Relaxed structures: Fm-3m Ag(111) on Pm-3m CuAu3(111)

4 cells of Ag(111) on 1 of CuAu3(111), with [1-10] along [10-1]; the film is strained by −2.1% and −2.1% in the plane and +1.8% along its normal. The learned potential PET-MAD placed the film on the substrate, for up to three pairs of terminations. DFT then relaxed up to 6 Å on each side of the interface, with the rest of the substrate held and the rest of the film rigid, and the same atoms of each slab alone.

The interface (Ag20Au15Cu5), relaxed in r2SCAN+rVV10:
40
Lattice="5.6551 0 0 -2.8276 4.8975 0 0 0 34.56" pbc="T T F"
Au 1.398 0.812 6.678
Au 4.26 0.805 6.678
Au 2.833 3.287 6.678
Cu 0.002 3.27 6.856
Cu 5.649 0.004 9.03
Au 2.827 0.01 9.057
Au 1.422 2.447 9.056
Au 4.235 2.446 9.057
Au 0 1.633 11.356
Cu 2.827 1.633 11.356
Au -1.414 4.081 11.356
Au 1.414 4.081 11.356
Au 1.411 0.817 13.646
Cu -0.007 3.264 13.645
Au 2.822 3.261 13.646
Au 4.235 0.815 13.653
Cu 5.637 0.001 15.946
Au 1.385 2.456 15.96
Au 4.234 2.457 15.963
Au -0.02 4.885 15.963
Ag -0.019 1.614 18.285
Ag 2.807 1.629 18.338
Ag -1.447 4.085 18.287
Ag 1.406 4.084 18.287
Ag 1.382 0.811 20.689
Ag 4.217 0.809 20.687
Ag -0.028 3.26 20.682
Ag 2.799 3.264 20.689
Ag 2.784 0.001 23.065
Ag 5.612 0.001 23.065
Ag 1.371 2.45 23.065
Ag 4.198 2.45 23.065
Ag -0.042 1.629 25.455
Ag 2.785 1.629 25.455
Ag -1.456 4.077 25.455
Ag 1.372 4.077 25.455
Ag 1.372 0.815 27.859
Ag 4.199 0.815 27.859
Ag -0.042 3.264 27.859
Ag 2.786 3.264 27.859

The strained slab of Fm-3m Ag(111) alone (Ag20), relaxed in r2SCAN+rVV10:
20
Lattice="5.6551 0 0 -2.8276 4.8975 0 0 0 23.04" pbc="T T F"
Ag -0.017 1.607 6.725
Ag 2.816 1.611 6.724
Ag -1.426 4.058 6.724
Ag 1.4 4.057 6.729
Ag 1.401 0.791 9.132
Ag 4.229 0.79 9.134
Ag -0.014 3.239 9.136
Ag 2.815 3.239 9.138
Ag 1.402 2.425 11.522
Ag 4.229 2.425 11.522
Ag -0.012 4.874 11.522
Ag 2.815 4.874 11.522
Ag -0.011 1.604 13.912
Ag 2.817 1.604 13.912
Ag -1.425 4.053 13.912
Ag 1.403 4.053 13.912
Ag 1.403 0.79 16.316
Ag 4.23 0.79 16.316
Ag -0.011 3.239 16.316
Ag 2.817 3.239 16.316
